Relaxed structures from a DFT study of Sn on Si's site next to a vacancy of O in SiO2 (P3221)

They can include metastable forms and reference structures, such as a clean host or a free molecule. Learned potentials proposed many of the starting structures, and made any amorphous part.

A periodic cell (O95Si47Sn), relaxed in HSE06:
143
Lattice="-12.2981 4.2602 0 -2.4596 -12.7805 0 7.3788 4.2602 10.8321" pbc="T T T"
Si -6.049 -10.509 0.004
Si -1.172 -2.003 0.021
Sn -13.041 -6.136 0.231
O -7.086 2.486 0.628
O -4.6 -10.269 0.651
O -7.137 -6.01 0.705
O -2.205 -6.002 0.678
O -9.575 -1.764 0.657
O -4.638 -1.771 0.654
O -12.014 2.485 0.664
O -9.653 -6.713 1.048
O -4.662 -6.753 1.139
O -12.035 -2.541 1.137
O -7.102 -2.496 1.143
O -2.179 -2.494 1.182
O -9.545 1.768 1.156
O -4.615 1.779 1.151
O -2.166 -11.092 1.367
Si -11.032 -6.499 1.822
Si -6.094 -6.522 1.826
Si -1.183 -6.536 1.802
Si -3.639 -2.272 1.819
Si -8.546 -2.247 1.801
Si -10.998 1.993 1.81
Si -6.075 1.995 1.785
Si -3.642 -10.781 1.853
O -1.691 -7.931 2.438
O -4.154 -3.662 2.448
O -9.054 -3.632 2.446
O -6.586 0.614 2.434
O -11.516 -7.88 2.473
O -6.608 -7.909 2.456
O -11.501 0.609 2.46
O -1.808 0.645 2.464
O -10.961 -5.335 2.924
O -6.024 3.115 2.945
O -3.63 -9.636 3.006
O -6.008 -5.418 2.996
O -1.054 -5.434 2.975
O -3.592 -1.178 3.003
O -8.458 -1.135 2.964
O 1.378 -1.145 2.967
Si -7.543 -8.542 3.606
Si -2.639 -8.527 3.609
Si -5.074 -4.267 3.626
Si -0.134 -4.279 3.619
Si -9.979 -4.237 3.614
Si -7.509 -0.001 3.605
Si -2.667 -0.022 3.638
Si -10.003 4.253 3.627
O -8.488 -7.407 4.247
O -3.524 -7.345 4.243
O -10.873 -3.096 4.296
O -6.004 -3.123 4.268
O -1.076 -3.141 4.258
O -8.442 1.138 4.253
O -3.607 1.08 4.338
O 1.375 1.13 4.281
O -9.061 -4.918 4.741
O -1.668 -0.636 4.747
O -1.691 -9.15 4.758
O -4.139 -4.872 4.792
O 0.802 -4.877 4.788
O -6.57 -0.622 4.758
O -9.047 3.636 4.762
O -4.156 3.614 4.762
Si -8.544 -6.288 5.407
Si -3.617 -6.256 5.425
Si -6.068 -1.999 5.424
Si -1.138 -2.004 5.402
Si -8.518 2.26 5.408
Si -3.633 2.253 5.44
Si 1.294 2.265 5.423
Si 1.325 -6.242 5.462
O -7.089 -6.052 6.046
O 0.32 -1.759 6.042
O -7.061 2.53 6.033
O -2.164 2.52 6.044
O -2.172 -6.009 6.085
O -4.615 -1.772 6.084
O 2.748 2.518 6.065
O -9.548 -1.714 6.157
O -4.632 -6.8 6.553
O 0.288 -6.764 6.58
O -7.087 -2.481 6.572
O -2.133 -2.478 6.576
O 2.776 -2.489 6.57
O -4.612 1.807 6.639
O 0.29 1.769 6.581
O -7.094 6.02 6.569
Si -6.081 -6.544 7.207
Si -1.16 -6.516 7.232
Si -3.594 -2.294 7.218
Si 1.319 -2.252 7.21
Si -6.095 2.027 7.225
Si -1.17 2.014 7.206
Si 3.757 2.02 7.223
Si -8.506 -2.232 7.286
O -4.051 -3.717 7.811
O -6.641 0.645 7.822
O -1.719 0.626 7.815
O -1.688 -7.896 7.869
O -9.029 -3.629 7.891
O 0.796 -3.631 7.854
O 3.235 0.642 7.869
O -4.159 4.871 7.869
O -5.981 -5.42 8.352
O -1.065 -5.4 8.392
O -3.529 -1.198 8.418
O 1.38 -1.132 8.371
O -6.057 3.139 8.393
O -1.093 3.11 8.385
O 3.844 3.141 8.375
O 3.916 -5.416 8.478
Si 2.324 -8.51 9.038
Si -5.039 -4.27 8.973
Si -0.122 -4.26 9.022
Si -2.603 -0.007 8.995
Si 2.302 0.015 9.024
Si -5.095 4.259 9.031
Si -0.16 4.257 9.025
Si -7.496 0.06 9.069
O -5.922 -3.075 9.543
O 3.798 -3.06 9.632
O 1.387 -7.369 9.676
O -1.058 -3.117 9.667
O -3.548 1.097 9.685
O 1.355 1.152 9.658
O -6.013 5.398 9.695
O -1.105 5.387 9.668
O -1.63 -0.597 10.139
O -4.132 -4.886 10.171
O 0.811 -4.869 10.183
O 3.22 -0.586 10.204
O -4.158 3.608 10.173
O 0.777 3.645 10.186
O 5.692 3.632 10.204
O -6.511 -0.325 10.268
Si -1.159 -1.983 10.799
Si 3.734 -1.981 10.826
Si -3.639 2.237 10.827
Si 1.293 2.262 10.826
Si -1.165 6.514 10.82

A periodic cell (O95Si47Sn, charge +2), relaxed in HSE06:
143
Lattice="-12.2981 4.2602 0 -2.4596 -12.7805 0 7.3788 4.2602 10.8321" pbc="T T T"
Si -6.104 -10.495 0.014
Si -8.499 -6.286 0.049
Si -11.013 -2.014 0.002
Si -6.114 -1.912 0.04
Si -8.607 2.333 0.036
Sn -13.088 -7.362 0.389
O -2.188 -6.159 0.447
O -7.032 -6.019 0.637
O -4.642 -10.296 0.659
O -11.739 -6.027 0.662
O -9.581 -1.751 0.685
O -4.667 -1.696 0.714
O -12.017 2.7 0.664
O -7.182 2.656 0.688
O -4.608 -6.767 1.13
O -12.042 -2.522 1.129
O -2.186 -2.404 1.132
O -4.706 1.809 1.132
O -7.118 -2.491 1.16
O -9.617 1.795 1.165
O -9.382 -6.914 1.271
O -2.232 -11.128 1.461
Si -1.236 -6.586 1.689
Si -6.048 -6.531 1.814
Si -8.564 -2.261 1.825
Si -3.64 -2.252 1.831
Si -11.085 1.996 1.798
Si -6.141 2.078 1.799
Si -3.744 -10.804 1.894
Si -10.821 -6.567 1.88
O -1.728 -7.982 2.324
O -11.729 -7.924 2.335
O 0.642 -3.655 2.322
O -4.124 -3.67 2.424
O -6.715 0.708 2.414
O -6.566 -7.915 2.453
O -9.091 -3.645 2.465
O -1.886 0.612 2.471
O -1.231 -5.423 2.822
O -3.655 -9.665 3.026
O -5.976 -5.423 2.978
O 1.291 -1.182 3.001
O -8.462 -1.145 2.994
O -6.031 3.155 2.988
O -10.763 -5.594 3.127
O -3.572 -1.237 3.086
Si -2.623 -8.54 3.546
Si -0.252 -4.338 3.493
Si -7.502 -8.518 3.618
Si -5.041 -4.275 3.613
Si -7.499 -0.021 3.612
Si -9.943 -4.305 3.659
Si -2.656 -0.068 3.701
Si 2.198 -0.034 3.65
O -3.478 -7.322 4.142
O -8.443 -7.37 4.249
O -11.053 -3.289 4.218
O -1.091 -3.181 4.234
O -5.976 -3.142 4.275
O 1.341 1.12 4.321
O -3.574 1.03 4.429
O -8.424 1.064 4.414
O 0.729 -5.002 4.583
O -1.674 -9.141 4.707
O -1.566 -0.656 4.746
O -6.458 -0.61 4.686
O -4.12 -4.884 4.792
O -8.95 -4.824 4.817
O -9.17 3.563 4.798
O -4.118 3.596 4.762
Si 1.243 -6.351 5.289
Si -8.486 -6.25 5.409
Si -3.569 -6.285 5.36
Si -6.005 -1.987 5.397
Si -1.06 -2.047 5.371
Si -8.436 2.293 5.419
Si 1.294 2.303 5.436
Si -3.606 2.247 5.479
O -9.534 -1.887 5.777
O -7.013 -6.086 6.024
O -2.136 -6.03 6.046
O 0.471 -1.874 5.954
O 2.771 2.525 6.034
O -7.027 2.769 5.988
O -4.549 -1.812 6.069
O -2.167 2.484 6.142
O -4.561 -6.928 6.462
O 0.328 -6.726 6.56
O -2.02 -2.473 6.592
O -7.072 -2.347 6.561
O 0.313 1.851 6.63
O -7.053 6.06 6.559
O -4.64 1.831 6.656
O 2.986 -2.575 6.843
Si -8.591 -2.175 7.047
Si -5.999 -6.674 7.117
Si -1.126 -6.489 7.212
Si -3.498 -2.263 7.204
Si 3.796 2.081 7.197
Si -6.09 2.193 7.191
Si 1.316 -2.194 7.273
Si -1.137 2.052 7.306
O -6.888 0.859 7.659
O -3.955 -3.698 7.827
O -4.116 4.788 7.825
O -1.638 -7.839 7.922
O 3.264 -7.722 7.885
O 3.294 0.718 7.898
O 3.499 -5.113 7.988
O 0.871 -3.559 7.953
O -1.577 0.661 7.995
Si 3.886 -3.587 8.083
O -5.837 -5.563 8.273
O -1.039 -5.33 8.334
O 1.399 -0.982 8.297
O 3.876 3.234 8.314
O -3.453 -1.152 8.364
O -6.077 3.214 8.422
O -1.091 3.219 8.424
Si -5.057 -4.302 8.804
Si 2.318 -8.407 8.995
Si 2.311 0.149 9.036
Si -5.051 4.296 9.046
Si -0.132 -4.226 9.052
Si -2.572 -0.007 9.082
Si -0.155 4.359 9.063
O -6.097 -3.185 9.347
O 3.511 -2.955 9.479
O 1.367 1.288 9.65
O -1.084 5.573 9.64
O 1.338 -7.326 9.665
O -1.087 -3.092 9.669
O -3.544 1.128 9.677
O -5.904 5.499 9.687
O 5.72 3.736 10.143
O 0.788 -4.835 10.216
O 3.18 -0.513 10.225
O -4.139 3.636 10.191
O -4.38 -4.751 10.305
O -1.726 -0.655 10.302
O 0.715 3.748 10.28
Si 3.674 -1.952 10.758
Si 6.204 2.365 10.819

A periodic cell (O95Si47Sn, charge -2), relaxed in HSE06:
143
Lattice="-12.2981 4.2602 0 -2.4596 -12.7805 0 7.3788 4.2602 10.8321" pbc="T T T"
Si -6.048 -10.534 0.012
Si -6.082 -2.01 0.013
Si -8.429 -6.336 0.096
O -11.39 -6.61 0.346
O -6.889 -6.078 0.542
O -2.117 -6.141 0.472
O -11.985 2.51 0.631
O -7.122 2.55 0.613
O -4.642 -10.296 0.712
O -4.631 -1.756 0.656
O -9.511 -1.706 0.651
O -2.152 -2.441 1.133
O -9.535 1.726 1.144
O -4.67 1.737 1.099
O -4.498 -6.766 1.217
O -7.085 -2.511 1.174
O -11.96 -2.399 1.191
O -2.093 -10.91 1.259
O -9.118 -6.825 1.472
Si -10.739 -6.741 1.746
Si -1.175 -6.504 1.727
Si -3.537 -10.744 1.825
Si -5.978 -6.526 1.799
Si -8.54 -2.245 1.818
Si -3.596 -2.229 1.798
Si -10.974 2.032 1.788
Si -6.103 2.038 1.755
O 0.785 -3.596 2.447
O -6.641 0.673 2.417
O -6.504 -7.873 2.508
O -1.695 -7.811 2.501
O -9.106 -3.605 2.45
O -4.088 -3.613 2.452
O -1.654 0.663 2.496
O -11.247 -8.03 2.602
O -10.931 -5.487 2.789
O -1.201 -5.28 2.791
O -5.968 -5.36 2.922
O 1.427 -1.103 2.931
O -5.953 3.144 2.915
O -3.61 -9.601 3
O -8.438 -1.132 2.975
O -3.526 -1.115 2.956
Si -10.085 -4.342 3.506
Si -0.209 -4.253 3.528
Si -7.485 -8.523 3.612
Si -2.634 -8.495 3.619
Si -5.04 -4.232 3.596
Si -7.514 0.024 3.603
Si -2.592 0.022 3.617
Si -9.914 4.256 3.622
O -11.139 -3.288 4.135
O -5.967 -3.088 4.238
O -1.089 -3.112 4.241
O 1.447 1.166 4.214
O -8.438 -7.423 4.288
O -3.555 -7.367 4.312
O -8.466 1.132 4.275
O -3.571 1.106 4.287
O 0.672 -5.01 4.642
O -9.154 -4.937 4.691
O -6.525 -0.585 4.719
O -1.688 -9.138 4.765
O -4.121 -4.858 4.762
O -1.677 -0.621 4.782
O -4.137 3.594 4.788
O -9.142 3.599 4.878
Si 1.193 -6.399 5.265
Si -8.569 -6.261 5.39
Si -3.641 -6.233 5.446
Si -6.07 -1.973 5.409
Si -1.164 -2.007 5.414
Si 1.298 2.256 5.385
Si -8.569 2.222 5.463
Si -3.667 2.208 5.458
O -9.592 -1.992 5.751
O -7.129 -5.957 6.036
O -2.192 -6.002 6.11
O -4.639 -1.768 6.111
O 0.288 -1.768 6.062
O -2.224 2.411 6.145
O -7.123 2.491 6.098
O 2.725 2.508 6.088
O 0.261 -6.798 6.521
O -7.152 -2.448 6.488
O 0.271 1.728 6.516
O -4.679 -6.704 6.578
O 2.713 -2.575 6.586
O -2.172 -2.52 6.552
O -4.693 1.709 6.589
O -7.106 6.026 6.56
Si -8.647 -2.216 7.047
Si -1.162 -6.536 7.227
Si -6.132 -6.43 7.223
Si -3.612 -2.291 7.249
Si 1.281 -2.266 7.235
Si -1.148 1.943 7.247
Si 3.752 2.017 7.228
Si -6.146 1.937 7.27
O 3.214 -7.839 7.802
O -4.186 4.947 7.84
O -1.67 -7.924 7.864
O 3.474 -5.176 7.949
O -4.072 -3.692 7.865
O 0.699 -3.609 7.885
O -6.699 0.597 7.911
O 3.254 0.647 7.906
O -1.566 0.569 7.968
O -1.046 -5.455 8.411
O -6.074 -5.308 8.351
O -3.469 -1.146 8.377
O 1.381 -1.115 8.359
O -6.004 3.116 8.371
O -1.054 3.094 8.376
O 3.848 3.152 8.365
Si 2.347 -8.487 8.985
Si 4.543 -4.434 9.009
Si -5.151 -4.128 9.031
Si 2.317 -0.004 9.047
Si -0.144 4.246 9.029
Si -5.066 4.254 8.997
Si -0.153 -4.286 9.066
Si -2.529 -0.072 9.107
O 3.642 -3.1 9.547
O -6.036 -2.916 9.464
O 1.408 -7.384 9.677
O -3.441 1.104 9.728
O 1.371 1.135 9.685
O -5.996 5.363 9.701
O -1.076 5.383 9.664
O -1.106 -3.2 9.767
O -4.269 -4.933 10.144
O -4.08 3.616 10.105
O 5.753 3.634 10.108
O 0.825 -4.891 10.191
O 3.23 -0.619 10.22
O 0.783 3.627 10.196
O -1.614 -0.707 10.277
Sn -5.86 -1.254 10.748
Si 3.752 -2.062 10.751
Si -3.578 2.269 10.829
Si 6.249 2.277 10.803
Si -1.201 6.538 10.792

A periodic cell (O95Si47Sn, charge +1, net moment 1 μB), relaxed in HSE06:
143
Lattice="-12.2981 4.2602 0 -2.4596 -12.7805 0 7.3788 4.2602 10.8321" pbc="T T T"
Si -8.575 -6.257 0.043
Si -6.317 -10.526 0.093
Si -6.111 -1.92 0.056
Sn -13.519 -7.365 0.442
O -2.189 -6.163 0.521
O -7.08 -6.017 0.599
O -2.714 -10.426 0.722
O -9.563 -1.777 0.654
O -4.662 -1.685 0.711
O -12.078 2.551 0.697
O -7.241 2.682 0.653
O -11.966 -6.253 0.883
O -2.226 -2.575 1.011
O -4.973 1.507 0.974
O -5.191 -10.078 1.124
O -12.019 -2.535 1.095
O -9.629 1.799 1.061
O -4.65 -6.754 1.16
O -7.11 -2.439 1.211
O -9.442 -6.864 1.258
Si -1.182 -6.581 1.72
Si -3.851 -10.575 1.832
Si -6.107 -6.487 1.803
Si -8.586 -2.282 1.831
Si -3.601 -2.251 1.786
Si -11.035 1.995 1.797
Si -6.275 2.012 1.756
Si -10.881 -6.693 1.969
O -1.646 -7.954 2.406
O -9.089 -3.684 2.438
O -11.515 0.594 2.404
O -6.953 0.717 2.416
O -1.559 0.682 2.381
O -6.637 -7.834 2.486
O -4.133 -3.607 2.46
O -8.855 4.688 2.7
O -1.139 -5.403 2.831
O -6.02 -5.343 2.933
O -3.349 -1.16 2.942
O -5.963 3.073 2.921
O -8.572 -1.204 3.042
O 1.377 -1.162 2.979
O -3.554 -9.659 3.117
O -10.805 -5.576 3.118
Si -0.166 -4.33 3.529
Si -7.538 -8.552 3.603
Si -2.558 -8.506 3.611
Si -9.942 -4.339 3.641
Si -5.071 -4.236 3.61
Si -7.644 -0.041 3.639
Si -2.418 -0.008 3.565
Si -9.997 4.188 3.725
O -3.466 -7.303 4.154
O -10.989 -3.278 4.25
O -1.039 -3.177 4.236
O 1.417 1.164 4.242
O -8.534 -7.483 4.293
O -6 -3.106 4.282
O -3.384 1.077 4.261
O -8.571 1.011 4.473
O 0.767 -5 4.655
O -6.532 -0.584 4.668
O -1.402 -0.626 4.669
O -4.117 3.572 4.726
O -1.623 -9.102 4.786
O -8.93 -4.882 4.777
O -4.138 -4.865 4.766
O -9.339 3.479 5.037
Si 1.288 -6.358 5.336
Si -8.499 -6.305 5.399
Si -3.555 -6.243 5.351
Si -1.014 -2.027 5.359
Si -6.018 -1.937 5.387
Si -3.566 2.212 5.385
Si 1.333 2.285 5.417
Si -8.509 2.214 5.509
O -6.994 -6.176 5.94
O -9.502 -1.883 5.854
O -2.092 -6.014 5.978
O 0.487 -1.94 6.023
O -4.547 -1.7 5.995
O -7.052 2.663 5.97
O -2.175 2.477 6.134
O 2.784 2.499 6.076
O -4.514 -6.85 6.494
O -2.046 -2.386 6.533
O -4.647 1.692 6.486
O 0.351 -6.728 6.596
O -7.035 -2.318 6.581
O 0.316 1.769 6.557
O -7.034 6.092 6.613
O 2.992 -2.664 6.952
Si -5.978 -6.612 7.105
Si -8.543 -2.192 7.107
Si -3.531 -2.21 7.145
Si -6.045 2.105 7.124
Si -1.132 -6.484 7.181
Si 1.322 -2.245 7.349
Si -1.118 2.004 7.255
Si 3.812 2.107 7.25
O -4.006 -3.651 7.694
O -6.851 0.815 7.698
O -4.012 4.821 7.829
O -1.631 -7.841 7.883
O -8.964 -3.51 7.903
O -1.572 0.619 7.946
O 3.324 0.755 7.982
O 3.544 -5.163 8.086
O 0.856 -3.583 8.066
O -5.927 -5.429 8.182
Si 3.935 -3.638 8.167
O -1.127 -5.299 8.275
O -3.489 -1.126 8.333
O 1.441 -0.999 8.324
O -5.941 3.164 8.316
O 3.868 3.293 8.342
O -1.034 3.155 8.377
Si -5.049 -4.228 8.777
Si 2.375 -8.401 9.033
Si -2.592 0.004 9.043
Si -4.988 4.282 8.986
Si -0.132 4.317 9.021
Si -0.261 -4.22 9.073
Si 2.332 0.132 9.081
O -6.021 -3.079 9.32
O -1.186 -3.036 9.631
O 3.56 -2.995 9.555
O -3.544 1.177 9.602
O -5.909 5.458 9.58
O -1.085 5.473 9.614
O 1.521 -7.242 9.735
O 1.351 1.227 9.713
O -4.25 -4.821 10.079
O -4.13 3.652 10.19
O 0.754 3.712 10.225
O 5.743 3.672 10.162
O 0.514 -4.895 10.293
O -1.775 -0.612 10.293
O 3.211 -0.537 10.255
Si 3.683 -1.97 10.817
Si -3.62 2.252 10.802
Si 6.202 2.259 10.773
Si -1.246 6.596 10.753

A periodic cell (O95Si47Sn, charge +2), relaxed in HSE06:
143
Lattice="-12.2981 4.2602 0 -2.4596 -12.7805 0 7.3788 4.2602 10.8321" pbc="T T T"
Si -8.441 -6.281 0.047
Si -3.598 -6.18 0.004
Si -10.988 -2.068 0.023
Si -1.116 -2.005 0.003
O -4.432 -10.438 0.546
O -7.049 2.442 0.493
O -6.97 -5.963 0.619
O -2.112 -6.017 0.596
O -9.532 -1.779 0.645
O -4.601 -1.786 0.623
O -11.952 2.489 0.617
O -7.055 -2.488 1.135
O -9.487 1.727 1.136
O -4.543 -6.718 1.197
O -11.971 -2.567 1.199
O -2.143 -2.421 1.172
O -4.534 1.837 1.151
O -9.314 -6.799 1.324
O -2.177 -11.148 1.427
Si -6.057 2.021 1.684
Si -1.138 -6.528 1.789
Si -5.997 -6.44 1.811
Si -3.617 -2.263 1.809
Si -8.491 -2.206 1.793
Si -10.934 2.017 1.779
Si -3.662 -10.831 1.997
O -1.7 -7.904 2.416
O -6.535 0.691 2.43
O -6.541 -7.821 2.469
O -4.082 -3.661 2.467
O -8.976 -3.575 2.503
O -11.473 0.684 2.492
O -1.849 0.63 2.567
O -11.173 -7.965 2.746
Si -10.027 -6.876 2.729
O 1.47 -1.034 2.839
O -6.055 3.238 2.767
O -1.039 -5.391 2.934
O -8.409 -1.066 2.932
O -3.667 -9.588 2.998
O -5.993 -5.349 2.987
O -3.643 -1.171 3.003
O -10.58 -5.479 3.272
Si -7.541 -8.514 3.49
Si -2.638 -8.47 3.591
Si -5.04 -4.221 3.641
Si -0.135 -4.237 3.608
Si -7.479 0.071 3.586
Si -2.758 -0.043 3.718
Si -9.96 4.28 3.661
Si -9.778 -4.146 3.756
O -8.707 -7.262 3.928
O -3.519 -7.273 4.182
O -5.974 -3.058 4.246
O -8.42 1.208 4.236
O 1.409 1.229 4.155
O -1.09 -3.112 4.252
O -3.693 1.123 4.322
O -10.738 -3.068 4.421
O -6.542 -0.549 4.745
O -1.742 -9.117 4.76
O 0.794 -4.851 4.782
O -1.777 -0.646 4.839
O -4.331 3.647 4.754
O -4.185 -4.858 4.853
O -8.753 -4.745 4.873
O -9.264 3.615 4.942
Si -8.538 -6.247 5.369
Si -3.608 -6.25 5.421
Si -1.171 -2.019 5.438
Si -6.041 -1.932 5.396
Si -3.729 2.28 5.441
Si 1.23 2.269 5.379
Si 1.324 -6.167 5.521
Si -8.599 2.249 5.454
O -7.06 -6.438 5.892
O -7.148 2.641 6.047
O -2.178 -5.99 6.107
O 0.296 -1.753 6.056
O -4.606 -1.74 6.093
O -2.273 2.514 6.073
O 2.646 2.512 6.11
O -9.583 -1.564 6.294
O 0.176 1.681 6.443
O -7.18 5.993 6.378
O -4.588 -6.936 6.511
O -7.099 -2.401 6.532
O 0.287 -6.73 6.607
O 2.744 -2.612 6.605
O -2.144 -2.547 6.607
O -4.715 1.828 6.62
Si -6.05 -6.758 7.136
Si -3.609 -2.32 7.229
Si 1.287 -2.272 7.221
Si -1.229 1.948 7.184
Si 3.716 1.966 7.171
Si -6.178 2.091 7.202
Si -1.173 -6.523 7.251
Si -8.5 -2.233 7.262
O -6.777 0.674 7.711
O -1.681 -7.931 7.834
O -4.118 -3.751 7.768
O 3.265 0.586 7.844
O -9.002 -3.632 7.866
O 0.719 -3.637 7.857
O -1.739 0.569 7.852
O -4.135 4.705 7.868
O -6.023 -5.549 8.19
O 3.933 3.058 8.336
O -3.545 -1.251 8.44
O 1.403 -1.161 8.386
O -1.057 3.042 8.351
O -1.07 -5.454 8.46
O -6.113 3.102 8.451
O 4.04 -5.557 8.654
Si -5.093 -4.415 8.86
Si 2.357 -8.573 8.996
Si -2.619 -0.078 9.044
Si 2.313 0.005 9.017
Si -7.535 0.203 9.023
Si -0.15 4.207 8.985
Si -0.119 -4.302 9.053
Si -5.093 4.195 9.068
O -6.109 -3.274 9.341
O 3.725 -3.001 9.611
O 1.375 1.165 9.616
O -1.128 5.325 9.606
O 1.414 -7.45 9.659
O -3.54 1.062 9.708
O -5.978 5.399 9.673
O -1.031 -3.216 9.81
O -4.22 -4.975 10.092
O 0.953 -4.914 10.117
O -1.686 -0.706 10.214
O 3.241 -0.539 10.225
O -6.576 -0.317 10.217
O -4.18 3.56 10.224
O 0.802 3.645 10.164
O 5.809 3.666 10.155
Sn -7.136 -2.15 10.412
Si -1.165 6.458 10.747
Si 1.385 -6.303 10.781
Si 1.321 2.261 10.8

A periodic cell (O95Si47Sn), relaxed in HSE06:
143
Lattice="-12.2981 4.2602 0 -2.4596 -12.7805 0 7.3788 4.2602 10.8321" pbc="T T T"
Si -8.46 -6.297 0.039
Si -10.995 -2.061 0.011
Sn -12.843 -6.145 0.232
O -7.105 2.486 0.503
O -4.599 -10.316 0.636
O -6.968 -6.012 0.574
O -2.119 -5.996 0.609
O -9.532 -1.789 0.629
O -4.61 -1.78 0.631
O -11.98 2.468 0.629
O -7.065 -2.492 1.144
O -9.515 1.732 1.104
O -4.635 1.756 1.106
O -4.537 -6.723 1.201
O -11.972 -2.538 1.197
O -2.149 -2.467 1.172
O -2.104 -11.098 1.337
O -9.272 -6.829 1.349
Si -6.109 2.015 1.674
Si -3.564 -10.794 1.805
Si -5.996 -6.453 1.788
Si -1.148 -6.514 1.789
Si -8.511 -2.227 1.789
Si -3.607 -2.239 1.811
Si -10.95 2.013 1.772
O -6.631 0.699 2.422
O -1.677 -7.871 2.461
O -6.552 -7.808 2.488
O -9.015 -3.599 2.481
O -4.1 -3.62 2.479
O -11.455 0.665 2.49
O -1.749 0.653 2.475
Si -10.039 -6.908 2.723
O -6.053 3.226 2.772
O -8.684 4.745 2.776
O -3.626 -9.617 2.945
O -1.055 -5.364 2.924
O -6.015 -5.324 2.934
O -8.449 -1.101 2.938
O 1.482 -1.072 2.87
O -3.59 -1.118 2.969
O -10.612 -5.518 3.256
Si -7.548 -8.52 3.497
Si -2.654 -8.511 3.571
Si -5.06 -4.217 3.624
Si -0.134 -4.234 3.601
Si -7.527 0.046 3.592
Si -2.661 0.029 3.619
Si -9.835 -4.168 3.73
Si -9.942 4.234 3.692
O -8.719 -7.271 3.943
O -3.562 -7.343 4.211
O -1.071 -3.088 4.235
O 1.455 1.194 4.191
O -10.847 -3.112 4.35
O -5.993 -3.075 4.262
O -8.479 1.162 4.257
O -3.62 1.169 4.256
O -1.736 -9.135 4.75
O -6.566 -0.569 4.726
O -4.185 -4.886 4.8
O 0.774 -4.874 4.774
O -1.732 -0.604 4.785
O -4.35 3.648 4.772
O -8.806 -4.745 4.851
O -9.241 3.571 4.975
Si -3.628 -6.27 5.406
Si -8.563 -6.235 5.372
Si -1.176 -1.982 5.408
Si -6.07 -1.941 5.414
Si -3.73 2.268 5.422
Si 1.232 2.262 5.378
Si 1.311 -6.211 5.48
Si -8.615 2.185 5.496
O -7.081 -6.395 5.892
O -2.181 -6.022 6.062
O -4.62 -1.711 6.07
O 0.279 -1.742 6.065
O -7.166 2.512 6.107
O -2.291 2.522 6.095
O 2.633 2.524 6.131
O -9.557 -1.68 6.15
O 0.168 1.679 6.438
O -7.197 6.004 6.39
O -4.615 -6.857 6.543
O -7.101 -2.421 6.547
O 0.279 -6.735 6.596
O 2.694 -2.662 6.616
O -2.172 -2.515 6.553
O -4.717 1.762 6.575
Si -6.077 -6.648 7.165
Si -1.187 -6.532 7.225
Si -3.632 -2.309 7.203
Si 1.254 -2.287 7.235
Si -1.233 1.949 7.182
Si 3.708 1.998 7.2
Si -8.515 -2.206 7.282
Si -6.159 1.98 7.255
O -4.142 -3.73 7.739
O -1.689 -7.939 7.823
O -9.028 -3.635 7.833
O -6.675 0.595 7.848
O 0.652 -3.63 7.872
O -1.72 0.57 7.865
O 3.259 0.609 7.866
O -4.122 4.795 7.895
O -6.101 -5.413 8.179
O 3.91 3.101 8.341
O -1.135 -5.45 8.42
O -3.526 -1.239 8.415
O 1.394 -1.155 8.376
O -1.056 3.039 8.352
O -6.054 3.103 8.409
O 3.841 -5.413 8.485
Si -5.171 -4.27 8.89
Si 2.362 -8.524 9.004
Si -2.614 -0.078 9.047
Si 2.321 -0.013 9.028
Si -0.15 4.205 8.983
Si -0.195 -4.31 9.056
Si -7.527 0.018 9.119
Si -5.084 4.21 9.055
O -6.036 -3.109 9.497
O 1.395 -7.413 9.649
O 3.768 -3.049 9.616
O 1.374 1.136 9.644
O -1.125 5.313 9.61
O -3.538 1.066 9.701
O -5.995 5.376 9.684
O -1.124 -3.202 9.772
O -4.237 -4.98 10.029
O 0.806 -4.915 10.161
O -1.691 -0.697 10.234
O 3.242 -0.585 10.217
O -4.155 3.57 10.201
O 0.798 3.627 10.157
O 5.733 3.62 10.162
O -6.6 -0.373 10.321
Si -1.2 6.483 10.715
Si 1.349 -6.29 10.807
Si 3.797 -1.981 10.811
Si 1.319 2.251 10.808
Si 6.238 2.253 10.83
